Relaxed structures from a DFT study of EtOH adsorbed on fluorinated β-Ga2O3(010), with 2.9 terminal F and 8.7 bridging F per nm²

They can include metastable forms and reference structures, such as a clean host or a free molecule. Learned potentials proposed many of the starting structures, and made any amorphous part.

A slab (C2F32Ga48H6O57), relaxed in r2SCAN+rVV10 with the first 48 atoms held:
145
Lattice="11.595 0 0 -2.9132 11.8541 0 0 0 31" pbc="T T F"
F 0.421 1.846 5.002
F 6.207 1.847 5.006
F 2.45 10.017 5.001
F 8.243 10.016 5
F 1.438 5.93 5.186
F 7.235 5.929 5.186
F 4.337 5.929 5.371
F 10.134 5.93 5.371
Ga 0.072 5.023 6.224
Ga 5.868 5.022 6.224
Ga 2.802 6.839 6.224
Ga 8.6 6.838 6.224
F 1.545 0.019 6.572
F 7.342 0.02 6.572
Ga 1.179 1.976 6.566
Ga 6.975 1.976 6.567
O 1.456 3.825 6.609
F 4.438 3.794 6.647
O 7.253 3.825 6.608
F 10.237 3.793 6.646
O 1.418 8.035 6.608
O 7.216 8.034 6.609
F -1.565 8.067 6.646
F 4.232 8.066 6.645
Ga 1.692 9.885 6.566
Ga 7.489 9.884 6.566
F 1.327 11.842 6.574
F 7.125 11.844 6.573
O 0.003 5.939 7.832
O 2.871 5.923 7.832
O 5.801 5.938 7.832
O 8.669 5.922 7.832
O 2.711 2.022 7.922
O 8.508 2.022 7.923
Ga 2.882 4.02 7.894
Ga 8.68 4.019 7.893
Ga -0.009 7.841 7.893
Ga 5.79 7.84 7.894
O 0.161 9.838 7.921
O 5.959 9.839 7.92
Ga 4.268 1.071 8.055
Ga 10.066 1.071 8.054
O 0.104 1.823 8.086
O 5.9 1.823 8.087
O 2.77 10.037 8.085
O 8.567 10.038 8.085
Ga -1.396 10.79 8.053
Ga 4.402 10.79 8.053
Ga -0.04 4.848 9.321
Ga 5.766 4.845 9.317
Ga 2.905 7.015 9.317
Ga 8.705 7.012 9.319
O 4.159 3.969 9.375
O 9.954 3.961 9.374
O -1.286 7.892 9.374
O 4.512 7.892 9.372
O 7.333 3.837 9.471
O 1.538 3.855 9.467
O 1.336 8.017 9.468
O 7.131 8.013 9.468
O 4.258 0.063 9.585
O 10.065 0.059 9.585
Ga 7.142 1.84 9.568
Ga 1.343 1.862 9.557
Ga 1.54 10.008 9.562
Ga 7.327 10.004 9.563
O -1.395 11.804 9.585
O 4.406 11.781 9.613
O 8.61 5.977 10.849
Ga 2.981 4.087 10.886
Ga 8.776 4.059 10.893
O 0.064 5.877 10.857
O 5.861 5.869 10.858
O 2.81 5.999 10.862
Ga -0.11 7.79 10.889
Ga 5.684 7.784 10.882
O 2.788 2.096 10.98
O 8.586 2.068 10.99
O 0.08 9.778 10.976
O 5.878 9.775 10.997
Ga 4.358 1.088 11.123
Ga 10.166 1.084 11.122
O 5.983 1.93 11.095
O 0.168 1.979 11.073
O 2.703 9.909 11.081
O 8.501 9.895 11.078
Ga -1.491 10.781 11.125
Ga 4.309 10.792 11.199
O 4.212 4.127 12.367
O 10.019 4.124 12.367
Ga 5.86 4.837 12.378
Ga 0.055 4.873 12.392
Ga 2.813 7.015 12.391
Ga 8.628 6.976 12.382
O -1.345 7.74 12.374
O 4.459 7.737 12.381
Ga 1.443 1.924 12.55
O 1.614 3.928 12.527
O 7.42 3.905 12.518
O 7.075 7.929 12.505
O 1.25 7.951 12.521
O 1.449 0.024 12.608
O 4.293 0.014 12.611
O 10.135 -0.001 12.611
Ga 7.241 1.872 12.596
Ga 1.422 9.967 12.553
Ga 7.223 9.953 12.56
O 4.34 11.819 12.747
O 8.676 2.121 13.84
F -0.107 2.16 13.805
F 5.671 2.189 13.776
Ga 5.608 7.869 13.84
F 2.933 9.717 13.771
F 8.781 9.712 13.807
O -0.016 9.764 13.826
O 2.85 2.132 13.851
Ga 3.129 3.979 13.88
Ga 8.938 3.961 13.879
F 0.088 5.943 13.881
F 2.787 5.95 13.888
F 5.897 5.918 13.868
F 8.581 5.926 13.885
Ga -0.256 7.91 13.88
O 5.833 9.714 13.86
Ga 4.226 0.94 14.216
Ga 10.07 0.925 14.212
Ga -1.396 10.961 14.215
Ga 4.417 10.873 14.407
F 0.023 0.012 15.071
F 5.643 0.094 15.104
F 2.845 0.012 15.265
F 8.813 0.038 15.276
F 3.837 4.13 15.469
F 9.663 4.111 15.461
F 5.005 7.669 15.512
F -0.874 7.776 15.508
H 1.497 9.639 15.9
H 4.589 9.069 16.028
O 4.265 10.004 16.141
H 2.299 8.172 16.513
C 2.011 9.198 16.752
C 3.21 10.018 17.155
H 2.966 11.066 17.307
H 1.306 9.157 17.584
H 3.681 9.63 18.058

A slab (C2F32Ga48H6O57), relaxed in r2SCAN+rVV10 with the first 48 atoms held:
145
Lattice="11.595 0 0 -2.9132 11.8541 0 0 0 31" pbc="T T F"
F 0.421 1.846 5.002
F 6.207 1.847 5.006
F 2.45 10.017 5.001
F 8.243 10.016 5
F 1.438 5.93 5.186
F 7.235 5.929 5.186
F 4.337 5.929 5.371
F 10.134 5.93 5.371
Ga 0.072 5.023 6.224
Ga 5.868 5.022 6.224
Ga 2.802 6.839 6.224
Ga 8.6 6.838 6.224
F 1.545 0.019 6.572
F 7.342 0.02 6.572
Ga 1.179 1.976 6.566
Ga 6.975 1.976 6.567
O 1.456 3.825 6.609
F 4.438 3.794 6.647
O 7.253 3.825 6.608
F 10.237 3.793 6.646
O 1.418 8.035 6.608
O 7.216 8.034 6.609
F -1.565 8.067 6.646
F 4.232 8.066 6.645
Ga 1.692 9.885 6.566
Ga 7.489 9.884 6.566
F 1.327 11.842 6.574
F 7.125 11.844 6.573
O 0.003 5.939 7.832
O 2.871 5.923 7.832
O 5.801 5.938 7.832
O 8.669 5.922 7.832
O 2.711 2.022 7.922
O 8.508 2.022 7.923
Ga 2.882 4.02 7.894
Ga 8.68 4.019 7.893
Ga -0.009 7.841 7.893
Ga 5.79 7.84 7.894
O 0.161 9.838 7.921
O 5.959 9.839 7.92
Ga 4.268 1.071 8.055
Ga 10.066 1.071 8.054
O 0.104 1.823 8.086
O 5.9 1.823 8.087
O 2.77 10.037 8.085
O 8.567 10.038 8.085
Ga -1.396 10.79 8.053
Ga 4.402 10.79 8.053
Ga -0.034 4.848 9.319
Ga 5.766 4.845 9.317
Ga 2.905 7.015 9.318
Ga 8.712 7.012 9.321
O 4.159 3.97 9.373
O 9.957 3.968 9.374
O -1.282 7.9 9.374
O 4.513 7.891 9.374
O 1.54 3.848 9.469
O 7.335 3.844 9.469
O 1.339 8.024 9.471
O 7.134 8.006 9.466
O 4.265 0.079 9.614
O 10.066 0.057 9.586
Ga 1.345 1.857 9.563
Ga 7.132 1.853 9.563
Ga 1.529 10.021 9.568
Ga 7.329 9.999 9.558
O -1.394 11.801 9.585
O 4.413 11.797 9.584
O 0.061 5.884 10.85
Ga 2.987 4.077 10.883
Ga 8.781 4.071 10.89
O 5.862 5.861 10.861
O 2.811 5.993 10.859
O 8.609 5.984 10.857
Ga -0.104 7.803 10.893
Ga 5.691 7.774 10.886
O 2.793 2.086 10.997
O 8.592 2.082 10.978
O 0.086 9.793 10.991
O 5.884 9.764 10.981
Ga 10.163 1.079 11.126
O 0.171 1.965 11.079
O 5.969 1.951 11.083
O 2.689 9.929 11.093
O 8.503 9.883 11.073
Ga -1.494 10.777 11.123
Ga 4.314 10.771 11.122
Ga 4.362 1.07 11.198
O 4.212 4.122 12.384
O 10.017 4.119 12.377
Ga 5.857 4.845 12.389
Ga 0.042 4.886 12.383
Ga 2.812 7.026 12.38
Ga 8.618 6.989 12.392
O -1.347 7.74 12.367
O 4.462 7.731 12.368
O 1.594 3.932 12.506
O 7.421 3.91 12.519
O 7.059 7.933 12.527
O 1.25 7.956 12.518
O 1.45 0.007 12.612
Ga 1.446 1.907 12.561
Ga 7.253 1.891 12.553
Ga 7.229 9.937 12.552
Ga 1.432 9.988 12.596
O 4.38 11.844 12.611
O 7.222 11.838 12.61
O 4.333 0.043 12.746
F -0.113 2.148 13.808
F 5.749 2.143 13.775
O 8.682 2.098 13.833
Ga 3.059 3.991 13.841
O -0.002 9.745 13.845
F 3.005 9.658 13.765
F 8.781 9.703 13.806
O 2.838 2.144 13.858
Ga 8.924 3.951 13.88
F 0.089 5.936 13.886
F 2.776 5.943 13.868
F 5.885 5.907 13.887
F 8.586 5.921 13.88
Ga -0.266 7.903 13.88
Ga 5.545 7.88 13.88
O 5.823 9.726 13.853
Ga 10.063 0.899 14.218
Ga -1.397 10.94 14.216
Ga 4.444 10.915 14.214
Ga 4.254 0.986 14.405
F 3.016 11.741 15.094
F 8.649 11.85 15.072
F -0.14 11.834 15.282
F 5.823 11.845 15.265
F 9.507 4.089 15.521
F 3.638 4.18 15.52
F 4.841 7.724 15.471
F -0.993 7.752 15.461
H 4.094 2.768 16.036
O 4.487 1.859 16.134
H 6.548 2.203 16.126
C 5.761 2.003 16.855
H 5.942 1.034 17.313
H 5.438 4.068 17.392
C 5.635 3.107 17.87
H 6.575 3.192 18.417
H 4.838 2.897 18.584

A slab (C2F32Ga48H6O57), relaxed in r2SCAN+rVV10 with the first 48 atoms held:
145
Lattice="11.595 0 0 -2.9132 11.8541 0 0 0 31" pbc="T T F"
F 0.421 1.846 5.002
F 6.207 1.847 5.006
F 2.45 10.017 5.001
F 8.243 10.016 5
F 1.438 5.93 5.186
F 7.235 5.929 5.186
F 4.337 5.929 5.371
F 10.134 5.93 5.371
Ga 0.072 5.023 6.224
Ga 5.868 5.022 6.224
Ga 2.802 6.839 6.224
Ga 8.6 6.838 6.224
F 1.545 0.019 6.572
F 7.342 0.02 6.572
Ga 1.179 1.976 6.566
Ga 6.975 1.976 6.567
O 1.456 3.825 6.609
F 4.438 3.794 6.647
O 7.253 3.825 6.608
F 10.237 3.793 6.646
O 1.418 8.035 6.608
O 7.216 8.034 6.609
F -1.565 8.067 6.646
F 4.232 8.066 6.645
Ga 1.692 9.885 6.566
Ga 7.489 9.884 6.566
F 1.327 11.842 6.574
F 7.125 11.844 6.573
O 0.003 5.939 7.832
O 2.871 5.923 7.832
O 5.801 5.938 7.832
O 8.669 5.922 7.832
O 2.711 2.022 7.922
O 8.508 2.022 7.923
Ga 2.882 4.02 7.894
Ga 8.68 4.019 7.893
Ga -0.009 7.841 7.893
Ga 5.79 7.84 7.894
O 0.161 9.838 7.921
O 5.959 9.839 7.92
Ga 4.268 1.071 8.055
Ga 10.066 1.071 8.054
O 0.104 1.823 8.086
O 5.9 1.823 8.087
O 2.77 10.037 8.085
O 8.567 10.038 8.085
Ga -1.396 10.79 8.053
Ga 4.402 10.79 8.053
Ga -0.041 4.849 9.321
Ga 5.766 4.846 9.318
Ga 2.906 7.016 9.317
Ga 8.705 7.012 9.319
O 4.158 3.971 9.375
O 9.954 3.96 9.374
O -1.285 7.891 9.375
O 4.513 7.89 9.377
O 7.332 3.837 9.471
O 1.538 3.856 9.467
O 1.336 8.017 9.468
O 7.131 8.011 9.469
O 4.258 0.063 9.585
O 10.065 0.059 9.585
Ga 7.142 1.84 9.568
Ga 1.343 1.862 9.558
Ga 1.54 10.008 9.561
Ga 7.325 10.003 9.561
O -1.395 11.804 9.585
O 4.405 11.781 9.612
O 8.612 5.975 10.849
Ga 2.979 4.088 10.886
Ga 8.776 4.057 10.893
O 0.065 5.875 10.858
O 5.861 5.867 10.861
O 2.814 6.003 10.864
Ga -0.108 7.788 10.89
Ga 5.683 7.782 10.89
O 2.785 2.097 10.98
O 8.586 2.068 10.991
O 0.078 9.779 10.977
O 5.877 9.772 10.992
Ga 4.356 1.092 11.12
Ga 10.166 1.084 11.123
O 5.981 1.934 11.092
O 0.168 1.978 11.073
O 2.703 9.906 11.079
O 8.5 9.897 11.076
Ga -1.493 10.783 11.125
Ga 4.308 10.79 11.196
O 4.208 4.122 12.366
O 10.019 4.123 12.369
Ga 5.858 4.827 12.377
Ga 0.053 4.875 12.396
Ga 2.822 7.023 12.39
Ga 8.636 6.969 12.383
O -1.341 7.739 12.376
O 4.473 7.733 12.41
O 1.61 3.927 12.53
O 7.422 3.901 12.517
O 7.087 7.927 12.505
O 1.252 7.95 12.52
Ga 1.41 9.971 12.546
O 1.449 0.022 12.611
O 4.289 0.017 12.608
O 10.134 0.002 12.611
Ga 1.439 1.923 12.553
Ga 7.239 1.87 12.596
Ga 7.225 9.957 12.555
O 4.336 11.819 12.741
F -0.113 2.151 13.806
F 5.664 2.204 13.766
F 2.911 9.733 13.76
O 5.827 9.721 13.837
F 8.781 9.714 13.804
O -0.012 9.761 13.836
O 2.847 2.132 13.854
O 8.67 2.114 13.85
Ga 3.125 3.978 13.879
Ga 8.938 3.954 13.882
F 0.092 5.944 13.886
F 5.884 5.9 13.867
F 8.577 5.919 13.886
F 2.79 5.952 13.884
Ga -0.256 7.91 13.884
Ga 5.655 7.864 13.854
Ga 4.231 0.946 14.211
Ga 10.061 0.914 14.219
Ga -1.394 10.96 14.219
Ga 4.409 10.862 14.397
F 0.018 0.007 15.075
F 5.67 0.122 15.089
F 2.856 0.013 15.264
F 8.796 0.013 15.281
H 2.298 8.044 15.425
F 3.812 4.143 15.476
F 9.678 4.107 15.457
F -0.896 7.771 15.505
F 5.326 7.697 15.598
H 4.719 9.108 16.082
O 4.164 9.929 16.104
H 2.18 10.344 16.427
C 2.432 8.2 16.498
C 2.894 9.607 16.778
H 3.133 7.448 16.861
H 1.467 8.042 16.983
H 3.079 9.768 17.84

A slab (C2F32Ga48H6O57), relaxed in r2SCAN+rVV10 with the first 48 atoms held:
145
Lattice="11.595 0 0 -2.9132 11.8541 0 0 0 31" pbc="T T F"
F 0.421 1.846 5.002
F 6.207 1.847 5.006
F 2.45 10.017 5.001
F 8.243 10.016 5
F 1.438 5.93 5.186
F 7.235 5.929 5.186
F 4.337 5.929 5.371
F 10.134 5.93 5.371
Ga 0.072 5.023 6.224
Ga 5.868 5.022 6.224
Ga 2.802 6.839 6.224
Ga 8.6 6.838 6.224
F 1.545 0.019 6.572
F 7.342 0.02 6.572
Ga 1.179 1.976 6.566
Ga 6.975 1.976 6.567
O 1.456 3.825 6.609
F 4.438 3.794 6.647
O 7.253 3.825 6.608
F 10.237 3.793 6.646
O 1.418 8.035 6.608
O 7.216 8.034 6.609
F -1.565 8.067 6.646
F 4.232 8.066 6.645
Ga 1.692 9.885 6.566
Ga 7.489 9.884 6.566
F 1.327 11.842 6.574
F 7.125 11.844 6.573
O 0.003 5.939 7.832
O 2.871 5.923 7.832
O 5.801 5.938 7.832
O 8.669 5.922 7.832
O 2.711 2.022 7.922
O 8.508 2.022 7.923
Ga 2.882 4.02 7.894
Ga 8.68 4.019 7.893
Ga -0.009 7.841 7.893
Ga 5.79 7.84 7.894
O 0.161 9.838 7.921
O 5.959 9.839 7.92
Ga 4.268 1.071 8.055
Ga 10.066 1.071 8.054
O 0.104 1.823 8.086
O 5.9 1.823 8.087
O 2.77 10.037 8.085
O 8.567 10.038 8.085
Ga -1.396 10.79 8.053
Ga 4.402 10.79 8.053
Ga -0.041 4.848 9.321
Ga 5.766 4.846 9.318
Ga 2.905 7.016 9.317
Ga 8.705 7.012 9.319
O 4.158 3.97 9.375
O 9.954 3.96 9.374
O -1.285 7.891 9.375
O 4.513 7.89 9.376
O 7.333 3.837 9.471
O 1.538 3.856 9.467
O 1.335 8.017 9.468
O 7.131 8.011 9.469
O 4.257 0.063 9.585
O 10.065 0.059 9.585
Ga 7.142 1.84 9.568
Ga 1.343 1.862 9.558
Ga 1.54 10.008 9.56
Ga 7.325 10.003 9.561
O -1.394 11.804 9.585
O 4.406 11.781 9.612
O 8.612 5.974 10.849
Ga 2.979 4.088 10.886
Ga 8.776 4.057 10.893
O 0.065 5.875 10.858
O 5.86 5.867 10.861
O 2.813 6.003 10.864
Ga -0.108 7.788 10.889
Ga 5.683 7.783 10.889
O 2.785 2.097 10.981
O 8.586 2.068 10.991
O 0.078 9.779 10.977
O 5.877 9.773 10.993
Ga 4.357 1.093 11.12
Ga 10.166 1.084 11.123
O 5.982 1.934 11.092
O 0.169 1.978 11.073
O 2.702 9.905 11.078
O 8.5 9.897 11.076
Ga -1.493 10.783 11.125
Ga 4.308 10.79 11.196
O 4.207 4.123 12.366
O 10.019 4.123 12.369
Ga 5.858 4.827 12.377
Ga 0.053 4.875 12.396
Ga 2.821 7.022 12.39
Ga 8.635 6.968 12.384
O -1.342 7.74 12.374
O 4.472 7.733 12.409
O 1.61 3.928 12.531
O 7.422 3.901 12.517
O 7.086 7.927 12.505
O 1.252 7.95 12.52
Ga 1.409 9.971 12.544
O 1.45 0.022 12.612
O 4.289 0.018 12.608
O 10.134 0.001 12.612
Ga 1.439 1.923 12.554
Ga 7.24 1.871 12.595
Ga 7.224 9.957 12.555
O 4.337 11.82 12.74
F -0.113 2.151 13.806
F 5.664 2.204 13.765
F 2.911 9.735 13.756
O 5.826 9.721 13.838
F 8.781 9.715 13.804
O -0.011 9.761 13.837
O 2.848 2.132 13.854
O 8.67 2.114 13.851
Ga 3.124 3.978 13.879
Ga 8.939 3.954 13.882
F 0.092 5.945 13.886
F 5.884 5.901 13.867
F 8.577 5.919 13.886
F 2.79 5.952 13.885
Ga -0.258 7.911 13.882
Ga 5.655 7.864 13.854
Ga 4.231 0.946 14.21
Ga 10.061 0.914 14.22
Ga -1.394 10.959 14.219
Ga 4.409 10.863 14.398
F 0.018 0.007 15.076
F 5.671 0.124 15.09
F 2.856 0.012 15.264
F 8.795 0.012 15.282
H 2.279 8.067 15.392
F 3.809 4.144 15.477
F 9.68 4.108 15.456
F -0.912 7.772 15.498
F 5.323 7.698 15.597
H 4.714 9.104 16.081
O 4.159 9.926 16.101
H 2.18 10.35 16.438
C 2.411 8.203 16.467
H 3.101 7.436 16.822
C 2.888 9.601 16.771
H 1.444 8.049 16.949
H 3.077 9.739 17.836
